Relaxed crystal structures

Pd3B (Pnma), relaxed in PBE:
{"group": "Pnma", "cell": {"a": 5.516, "b": 7.696, "c": 4.89}, "sites": [["Pd", "4c", 0.04, 0.25, 0.1596], ["Pd", "8d", 0.1794, 0.0723, 0.6756], ["B", "4c", 0.3881, 0.25, 0.934]]}

Re3B (Pnma), relaxed in PBE:
{"group": "Pnma", "cell": {"a": 5.469, "b": 7.484, "c": 4.926}, "sites": [["Re", "4c", 0.0275, 0.25, 0.1621], ["Re", "8d", 0.1875, 0.0649, 0.6551], ["B", "4c", 0.3792, 0.25, 0.9269]]}

WRe2B (Pnma), relaxed in PBE:
{"group": "Pnma", "cell": {"a": 5.601, "b": 7.458, "c": 4.917}, "sites": [["W", "4c", 0.0263, 0.25, 0.1491], ["Re", "8d", 0.1807, 0.0598, 0.6581], ["B", "4c", 0.3843, 0.25, 0.9165]]}

W3B (Pnma), relaxed in PBE:
{"group": "Pnma", "cell": {"a": 5.842, "b": 7.397, "c": 4.997}, "sites": [["W", "4c", 0.0257, 0.25, 0.1444], ["W", "8d", 0.1774, 0.0565, 0.6569], ["B", "4c", 0.3765, 0.25, 0.932]]}

W2OsB (Pnma), relaxed in PBE:
{"group": "Pnma", "cell": {"a": 5.547, "b": 7.424, "c": 5.084}, "sites": [["Os", "4c", 0.0245, 0.25, 0.1597], ["W", "8d", 0.1879, 0.0656, 0.651], ["B", "4c", 0.3643, 0.25, 0.9493]]}

W2OsB (P212121), relaxed in PBE:
{"group": "P2_12_12_1", "cell": {"a": 5.602, "b": 7.553, "c": 4.927}, "sites": [["W", "4a", 0.028, 0.2484, 0.4032], ["Os", "4a", 0.192, 0.0706, 0.9235], ["W", "4a", 0.1727, 0.446, 0.8956], ["B", "4a", 0.3839, 0.2627, 0.1687]]}

TaRe2B (Pnma), relaxed in PBE:
{"group": "Pnma", "cell": {"a": 5.819, "b": 7.298, "c": 4.998}, "sites": [["Ta", "4c", 0.0219, 0.25, 0.1313], ["Re", "8d", 0.1786, 0.0522, 0.6548], ["B", "4c", 0.3898, 0.25, 0.911]]}

TaOs2B (Pnma), relaxed in PBE:
{"group": "Pnma", "cell": {"a": 5.493, "b": 7.75, "c": 4.894}, "sites": [["Ta", "4c", 0.0287, 0.25, 0.1498], ["Os", "8d", 0.1805, 0.0565, 0.668], ["B", "4c", 0.3916, 0.25, 0.886]]}

WOs2B (Pnma), relaxed in PBE:
{"group": "Pnma", "cell": {"a": 5.368, "b": 7.762, "c": 4.852}, "sites": [["W", "4c", 0.0307, 0.25, 0.162], ["Os", "8d", 0.184, 0.0603, 0.667], ["B", "4c", 0.3883, 0.25, 0.8978]]}
